Relaxed structures from a DFT study of Zn on Si's site next to interstitial Li in Si (Fd-3m)

They can include metastable forms and reference structures, such as a clean host or a free molecule. Learned potentials proposed many of the starting structures, and made any amorphous part.

A periodic cell (LiSi215Zn, net moment 1 μB), relaxed in HSE06:
217
Lattice="16.3327 0 0 0 0 16.3327 0 -16.3327 0" pbc="T T T"
Si 6.133 -15.652 0.677
Si 11.578 -15.66 0.656
Si 0.737 -15.623 0.735
Si 3.413 -12.926 0.683
Si 8.853 -12.936 0.673
Si 14.29 -12.929 0.676
Si 0.683 -10.208 0.683
Si 6.129 -10.211 0.68
Si 11.57 -10.215 0.677
Si 3.404 -7.487 0.683
Si 8.843 -7.495 0.683
Si 14.291 -7.494 0.684
Si 0.685 -4.767 0.685
Si 6.126 -4.765 0.683
Si 11.541 -4.819 0.735
Si 3.412 -2.041 0.684
Si 8.847 -2.039 0.676
Si 14.293 -2.043 0.687
Si 4.772 -14.292 2.039
Si 10.217 -14.3 2.028
Si 15.65 -14.28 2.05
Si 2.045 -11.568 2.042
Si 7.491 -11.574 2.036
Si 12.934 -11.568 2.042
Si 10.209 -8.854 2.039
Si 4.766 -8.849 2.042
Si 15.656 -8.849 2.046
Si 2.045 -6.127 2.047
Si 7.486 -6.127 2.042
Si 4.766 -3.405 2.046
Si 10.198 -3.4 2.05
Si 15.656 -3.406 2.043
Si 7.486 -0.683 2.042
Si 12.927 -0.677 2.039
Si 12.936 -6.15 2.067
Si 2.068 -0.686 2.067
Si 8.852 -15.653 3.395
Si 14.292 -15.653 3.403
Si 3.417 -15.648 3.413
Si 0.683 -12.924 3.407
Si 6.129 -12.929 3.4
Si 11.571 -12.934 3.395
Si 3.404 -10.207 3.404
Si 8.847 -10.211 3.4
Si 14.292 -10.207 3.405
Si 0.681 -7.485 3.407
Si 6.125 -7.487 3.404
Si 11.565 -7.499 3.413
Si 3.402 -4.763 3.407
Si 8.842 -4.766 3.407
Si 14.291 -4.764 3.407
Si 0.681 -2.041 3.407
Si 6.125 -2.042 3.405
Si 11.57 -2.041 3.403
Si 2.044 -14.289 4.765
Si 7.489 -14.291 4.757
Si 12.93 -14.291 4.762
Si 4.766 -11.569 4.762
Si 10.209 -11.571 4.757
Si 15.653 -11.566 4.767
Si 2.042 -8.846 4.766
Si 7.487 -8.848 4.762
Si 12.931 -8.847 4.766
Si 4.764 -6.124 4.766
Si 10.207 -6.126 4.765
Si 15.653 -6.122 4.769
Si 2.04 -3.402 4.769
Si 7.484 -3.403 4.767
Si 12.929 -3.402 4.766
Si 4.765 -0.68 4.766
Si 10.208 -0.679 4.762
Si 15.652 -0.679 4.766
Si 0.68 -15.648 6.125
Si 6.12 -15.649 6.114
Si 11.567 -15.649 6.124
Si 3.402 -12.927 6.125
Si 8.847 -12.929 6.118
Si 14.29 -12.928 6.124
Si 0.68 -10.206 6.127
Si 6.124 -10.207 6.124
Si 11.566 -10.202 6.114
Si 3.402 -7.484 6.126
Si 8.844 -7.484 6.125
Si 14.291 -7.484 6.127
Si 0.678 -4.76 6.132
Si 6.123 -4.763 6.127
Si 11.566 -4.762 6.125
Si 3.402 -2.04 6.127
Si 8.845 -2.04 6.124
Si 14.287 -2.037 6.126
Si 4.764 -14.288 7.481
Si 10.204 -14.286 7.482
Si 15.65 -14.29 7.487
Si 2.04 -11.567 7.487
Si 7.486 -11.568 7.482
Si 12.928 -11.552 7.468
Si 4.763 -8.845 7.486
Si 10.206 -8.846 7.481
Si 15.65 -8.846 7.488
Si 2.039 -6.122 7.488
Si 7.485 -6.122 7.487
Si 12.924 -6.125 7.486
Si 4.764 -3.4 7.488
Si 10.208 -3.4 7.487
Si 15.645 -3.395 7.492
Si 2.042 -0.674 7.486
Si 7.469 -0.678 7.468
Si 12.927 -0.677 7.488
Si 8.819 -15.651 8.819
Si 3.406 -15.649 8.846
Si 14.277 -15.639 8.849
Si 0.679 -12.929 8.848
Si 6.122 -12.926 8.843
Si 11.568 -12.902 8.819
Si 3.4 -10.205 8.846
Si 8.844 -10.204 8.843
Si 14.291 -10.209 8.847
Si 0.679 -7.485 8.845
Si 6.123 -7.483 8.846
Si 11.566 -7.488 8.846
Si 3.403 -4.762 8.845
Si 8.846 -4.761 8.848
Si 14.283 -4.759 8.848
Si 0.677 -2.032 8.848
Si 6.126 -2.041 8.847
Si 11.556 -2.027 8.849
Si 2.046 -14.287 10.206
Si 7.482 -14.286 10.201
Si 12.904 -14.257 10.179
Si 4.763 -11.566 10.205
Si 10.204 -11.565 10.201
Si 15.648 -11.573 10.212
Si 2.039 -8.845 10.209
Si 7.483 -8.845 10.205
Si 12.928 -8.849 10.207
Si 4.763 -6.121 10.209
Si 10.205 -6.128 10.206
Si 15.64 -6.128 10.205
Si 2.046 -3.39 10.205
Si 7.491 -3.398 10.212
Si 12.909 -3.397 10.217
Si 4.766 -0.678 10.207
Si 10.174 -0.654 10.179
Si 15.647 -0.658 10.217
Si 11.522 -15.604 11.481
Si 0.719 -4.802 11.543
Si 14.334 -2.083 11.534
Si 6.129 -15.651 11.567
Si 0.685 -15.637 11.575
Si 3.406 -12.927 11.569
Si 8.83 -12.913 11.565
Si 14.288 -12.94 11.568
Si 0.681 -10.209 11.568
Si 6.119 -10.201 11.566
Si 11.568 -10.211 11.567
Si 3.408 -7.49 11.566
Si 8.844 -7.489 11.569
Si 14.289 -7.491 11.573
Si 6.127 -4.764 11.568
Si 11.555 -4.768 11.575
Si 3.408 -2.038 11.573
Si 8.858 -2.038 11.568
Si 4.767 -14.29 12.927
Si 10.196 -14.279 12.895
Si 15.675 -14.27 12.946
Si 2.056 -11.556 12.93
Si 7.476 -11.558 12.925
Si 12.932 -11.574 12.926
Si 15.653 -8.851 12.931
Si 4.764 -8.846 12.931
Si 10.208 -8.85 12.928
Si 2.057 -6.139 12.942
Si 7.474 -6.138 12.93
Si 12.924 -6.127 12.928
Si 4.769 -3.402 12.931
Si 10.188 -3.425 12.946
Si 15.699 -3.449 12.908
Si 2.045 -0.673 12.928
Si 7.491 -0.681 12.926
Zn 12.801 -0.55 12.913
Li 14.203 -1.953 14.244
Si 3.409 -15.651 14.293
Si 8.869 -15.659 14.276
Si 14.353 -15.649 14.286
Si 11.577 -12.951 14.276
Si 0.7 -12.908 14.288
Si 6.132 -12.933 14.289
Si 3.412 -10.204 14.292
Si 8.851 -10.214 14.289
Si 14.291 -10.212 14.29
Si 0.682 -7.493 14.294
Si 6.122 -7.494 14.292
Si 11.568 -7.491 14.293
Si 3.411 -4.764 14.294
Si 8.826 -4.782 14.288
Si 14.285 -4.781 14.306
Si 11.566 -2.102 14.286
Si 0.698 -2.035 14.306
Si 6.13 -2.041 14.29
Si 2.054 -14.279 15.649
Si 7.5 -14.301 15.641
Si 12.955 -14.305 15.636
Si 10.219 -11.582 15.641
Si 10.196 -6.137 15.649
Si 10.223 -0.705 15.636
Si 4.772 -11.57 15.651
Si 15.656 -11.568 15.653
Si 7.488 -8.854 15.651
Si 12.931 -8.852 15.652
Si 2.046 -8.85 15.656
Si 4.768 -6.128 15.656
Si 15.659 -6.132 15.661
Si 12.867 -3.465 15.713
Si 2.05 -3.409 15.661
Si 7.485 -3.406 15.653
Si 4.77 -0.681 15.652
Si 15.715 -0.617 15.713

A periodic cell (LiSi215Zn, charge -1), relaxed in HSE06:
217
Lattice="16.3327 0 0 0 0 16.3327 0 -16.3327 0" pbc="T T T"
Si 6.129 -15.652 0.679
Si 11.571 -15.654 0.664
Si 0.726 -15.631 0.725
Si 3.408 -12.928 0.681
Si 8.851 -12.934 0.677
Si 14.283 -12.921 0.687
Si 0.681 -10.21 0.68
Si 6.127 -10.21 0.68
Si 11.569 -10.212 0.679
Si 3.404 -7.487 0.68
Si 8.845 -7.491 0.681
Si 14.292 -7.49 0.68
Si 0.683 -4.765 0.681
Si 6.128 -4.764 0.68
Si 11.548 -4.809 0.725
Si 3.407 -2.042 0.68
Si 8.838 -2.033 0.687
Si 14.291 -2.041 0.678
Si 4.767 -14.292 2.04
Si 10.214 -14.297 2.035
Si 15.649 -14.282 2.048
Si 2.043 -11.57 2.042
Si 7.49 -11.572 2.039
Si 12.933 -11.562 2.05
Si 10.209 -8.85 2.041
Si 4.766 -8.849 2.041
Si 15.655 -8.849 2.042
Si 2.044 -6.127 2.043
Si 7.487 -6.126 2.042
Si 4.766 -3.405 2.042
Si 10.199 -3.399 2.048
Si 15.653 -3.403 2.039
Si 7.479 -0.683 2.05
Si 12.926 -0.676 2.035
Si 12.935 -6.146 2.062
Si 2.063 -0.685 2.062
Si 3.414 -15.65 3.412
Si 8.849 -15.652 3.401
Si 14.292 -15.655 3.402
Si 0.682 -12.928 3.407
Si 6.127 -12.93 3.401
Si 11.57 -12.932 3.401
Si 3.404 -10.209 3.403
Si 8.847 -10.21 3.401
Si 14.292 -10.205 3.407
Si 0.682 -7.487 3.403
Si 6.126 -7.487 3.403
Si 11.567 -7.497 3.413
Si 3.404 -4.764 3.403
Si 8.845 -4.765 3.407
Si 14.292 -4.764 3.406
Si 0.681 -2.043 3.406
Si 6.123 -2.042 3.407
Si 11.572 -2.042 3.402
Si 2.042 -14.292 4.766
Si 7.487 -14.291 4.762
Si 12.93 -14.293 4.765
Si 4.765 -11.571 4.764
Si 10.209 -11.57 4.762
Si 15.653 -11.57 4.767
Si 2.042 -8.849 4.764
Si 7.488 -8.848 4.764
Si 12.932 -8.849 4.765
Si 4.766 -6.125 4.764
Si 10.209 -6.125 4.766
Si 15.655 -6.126 4.765
Si 2.043 -3.405 4.765
Si 7.487 -3.403 4.767
Si 12.931 -3.402 4.767
Si 4.766 -0.682 4.765
Si 10.21 -0.68 4.765
Si 15.652 -0.681 4.767
Si 0.681 -15.652 6.128
Si 6.119 -15.651 6.118
Si 11.57 -15.653 6.129
Si 3.402 -12.93 6.126
Si 8.848 -12.931 6.123
Si 14.292 -12.932 6.127
Si 0.682 -10.21 6.126
Si 6.126 -10.209 6.125
Si 11.568 -10.202 6.118
Si 3.404 -7.487 6.125
Si 8.847 -7.485 6.126
Si 14.292 -7.491 6.122
Si 0.681 -4.764 6.126
Si 6.127 -4.764 6.126
Si 11.569 -4.763 6.128
Si 3.408 -2.042 6.122
Si 8.849 -2.042 6.127
Si 14.29 -2.041 6.13
Si 4.763 -14.291 7.486
Si 10.206 -14.289 7.486
Si 15.646 -14.299 7.494
Si 2.04 -11.572 7.488
Si 7.487 -11.57 7.486
Si 12.928 -11.556 7.472
Si 15.653 -8.851 7.486
Si 4.765 -8.848 7.486
Si 10.209 -8.846 7.486
Si 2.043 -6.126 7.486
Si 7.49 -6.123 7.488
Si 12.933 -6.134 7.478
Si 4.768 -3.403 7.486
Si 10.217 -3.396 7.494
Si 15.654 -3.404 7.488
Si 2.051 -0.683 7.478
Si 7.473 -0.678 7.472
Si 12.93 -0.68 7.495
Si 3.402 -15.652 8.848
Si 8.827 -15.658 8.826
Si 0.678 -12.934 8.85
Si 6.124 -12.931 8.847
Si 11.575 -12.91 8.826
Si 3.402 -10.21 8.846
Si 8.848 -10.207 8.847
Si 14.292 -10.211 8.848
Si 0.682 -7.491 8.844
Si 6.127 -7.485 8.846
Si 11.57 -7.485 8.848
Si 3.408 -4.765 8.844
Si 8.851 -4.761 8.85
Si 14.283 -4.771 8.837
Si 0.688 -2.033 8.837
Si 6.128 -2.042 8.848
Si 14.287 -15.655 8.865
Si 11.572 -2.037 8.865
Si 2.037 -14.297 10.213
Si 7.487 -14.289 10.205
Si 12.902 -14.274 10.19
Si 4.763 -11.57 10.207
Si 10.206 -11.57 10.205
Si 15.646 -11.578 10.215
Si 2.042 -8.85 10.208
Si 7.487 -8.846 10.207
Si 12.93 -8.849 10.209
Si 4.767 -6.125 10.208
Si 10.214 -6.12 10.213
Si 15.649 -6.132 10.198
Si 2.049 -3.399 10.198
Si 7.496 -3.396 10.215
Si 12.957 -3.405 10.21
Si 4.766 -0.68 10.209
Si 10.191 -0.652 10.19
Si 15.655 -0.707 10.21
Si 11.518 -15.6 11.516
Si 0.726 -4.809 11.547
Si 0.665 -15.653 11.569
Si 6.13 -15.653 11.569
Si 3.402 -12.932 11.568
Si 8.827 -12.91 11.574
Si 14.287 -12.949 11.571
Si 0.681 -10.212 11.568
Si 6.119 -10.202 11.567
Si 11.57 -10.213 11.569
Si 3.414 -7.496 11.566
Si 8.849 -7.485 11.568
Si 14.292 -7.486 11.571
Si 6.129 -4.763 11.568
Si 11.571 -4.748 11.569
Si 3.404 -2.042 11.571
Si 8.866 -2.037 11.571
Si 14.293 -2.043 11.565
Zn 12.848 -0.599 12.847
Si 4.766 -14.293 12.929
Si 10.191 -14.274 12.901
Si 2.051 -11.562 12.932
Si 7.473 -11.556 12.927
Si 12.93 -11.579 12.929
Si 15.652 -8.851 12.93
Si 4.766 -8.849 12.931
Si 10.21 -8.849 12.929
Si 2.063 -6.146 12.934
Si 7.479 -6.134 12.932
Si 12.926 -6.119 12.925
Si 4.768 -3.402 12.93
Si 15.696 -3.446 12.859
Si 2.037 -0.676 12.925
Si 7.496 -0.68 12.929
Si 15.655 -14.294 12.955
Si 10.211 -3.405 12.955
Li 14.196 -1.946 14.195
Si 3.404 -15.654 14.29
Si 8.866 -15.655 14.286
Si 14.293 -15.649 14.292
Si 0.688 -12.921 14.282
Si 6.128 -12.932 14.291
Si 11.572 -12.949 14.286
Si 3.408 -10.205 14.291
Si 8.849 -10.211 14.291
Si 14.29 -10.214 14.289
Si 0.681 -7.49 14.291
Si 6.123 -7.491 14.291
Si 11.572 -7.486 14.29
Si 3.407 -4.764 14.291
Si 8.838 -4.771 14.282
Si 14.291 -4.762 14.29
Si 0.679 -2.041 14.29
Si 6.131 -2.041 14.289
Si 11.566 -2.043 14.292
Si 2.049 -14.282 15.648
Si 7.496 -14.299 15.645
Si 10.216 -11.579 15.645
Si 10.199 -6.132 15.648
Si 12.957 -14.294 15.654
Si 4.768 -11.57 15.651
Si 15.654 -11.572 15.653
Si 7.487 -8.851 15.651
Si 12.931 -8.851 15.651
Si 2.043 -8.849 15.654
Si 4.766 -6.126 15.654
Si 15.653 -6.123 15.652
Si 2.04 -3.403 15.652
Si 7.489 -3.404 15.653
Si 12.861 -3.446 15.695
Si 4.768 -0.681 15.651
Si 10.211 -0.707 15.654
Si 15.696 -0.611 15.695
